Relaxed crystal structures

CaGeO3 (C2/c), relaxed in r2SCAN:
{"group": "C2/c", "cell": {"a": 11.96, "b": 6.927, "c": 10.952, "beta": 110.77}, "sites": [["Ca", "4c", 0.25, 0.25, 0], ["Ca", "8f", 0.0858, 0.2445, 0.4993], ["Ge", "4e", 0, 0.854, 0.25], ["Ge", "8f", 0.1345, 0.4468, 0.2451], ["O", "4e", 0, 0.3374, 0.25], ["O", "8f", 0.0534, 0.0539, 0.9045], ["O", "8f", 0.1223, 0.2953, 0.7483], ["O", "8f", 0.1248, 0.4043, 0.0869], ["O", "8f", 0.233, 0.3988, 0.3985]]}

BaSnO3 (C2/c), relaxed in r2SCAN:
{"group": "C2/c", "cell": {"a": 13.253, "b": 7.658, "c": 12.548, "beta": 110.39}, "sites": [["Ba", "4c", 0.25, 0.25, 0], ["Ba", "8f", 0.0848, 0.2464, 0.4997], ["Sn", "4e", 0, 0.8568, 0.25], ["Sn", "8f", 0.1364, 0.4462, 0.248], ["O", "4e", 0, 0.3363, 0.25], ["O", "8f", 0.0519, 0.0627, 0.9042], ["O", "8f", 0.1235, 0.2934, 0.7494], ["O", "8f", 0.124, 0.4069, 0.0928], ["O", "8f", 0.2285, 0.4056, 0.4019]]}

SrGeO3 (C2/c), relaxed in r2SCAN0:
{"group": "C2/c", "cell": {"a": 12.499, "b": 7.237, "c": 11.219, "beta": 111.28}, "sites": [["Sr", "4c", 0.25, 0.25, 0], ["Sr", "8f", 0.086, 0.2432, 0.4993], ["Ge", "4e", 0, 0.8427, 0.25], ["Ge", "8f", 0.1292, 0.4527, 0.2462], ["O", "4e", 0, 0.3529, 0.25], ["O", "8f", 0.0503, 0.061, 0.8979], ["O", "8f", 0.1148, 0.3025, 0.7485], ["O", "8f", 0.1256, 0.4065, 0.0959], ["O", "8f", 0.2274, 0.4035, 0.3932]]}
